Relaxed point defects in Tb2PbTe (I41/amd)

Each is one defect in a periodic cell, named by the atoms that it adds and removes. Nearby atoms may have rearranged, and its site needn't be the most stable one. Unless it was free, the lattice is the bulk crystal's, which may come from another functional.

One Te vacancy (Pb12Tb24Te11), relaxed in r2SCANh:
47
Lattice="3.1154 -9.3463 -6.2667 3.1154 9.3463 -6.2667 12.4617 24.9234 0" pbc="T T T"
Tb 6.229 1.559 -11.004
Te 9.346 7.79 -10.966
Tb 12.458 14.017 -11.028
Te 15.579 20.251 -10.965
Tb 6.229 -1.524 -7.88
Tb 6.23 4.64 -7.882
Tb 6.23 10.904 -7.902
Pb 9.345 10.901 -7.855
Tb 12.463 10.903 -7.898
Tb 12.459 17.136 -7.897
Tb 12.461 23.366 -7.892
Pb 9.337 4.664 -7.836
Te 6.238 7.761 -7.834
Tb 9.362 7.787 -7.775
Tb 9.342 14.019 -7.772
Te 12.461 14.019 -7.834
Pb 9.334 17.146 -7.833
Pb 15.576 17.137 -7.807
Tb 15.562 20.249 -7.774
Te 12.425 20.251 -7.839
Pb 15.585 23.375 -7.828
Tb 15.624 26.48 -7.789
Pb 15.586 29.586 -7.831
Tb 3.118 -1.551 -4.759
Tb 3.119 4.67 -4.76
Tb 9.348 10.906 -4.773
Tb 9.339 17.139 -4.759
Pb 3.113 -4.681 -4.69
Pb 3.127 1.558 -4.715
Tb 6.233 1.558 -4.663
Te 6.231 4.671 -4.7
Pb 3.117 7.799 -4.687
Pb 9.349 7.787 -4.704
Te 6.228 10.904 -4.704
Pb 9.347 14.02 -4.7
Te 12.463 17.134 -4.699
Pb 9.34 20.251 -4.716
Te 12.463 23.364 -4.695
Tb 6.23 7.794 -4.638
Tb 6.228 14.012 -4.64
Tb 12.465 14.022 -4.635
Tb 12.466 20.246 -4.637
Tb 12.464 26.48 -4.622
Te 3.106 4.7 -1.568
Te 9.383 17.134 -1.563
Tb 6.183 10.903 -1.523
Tb 12.466 23.364 -1.504
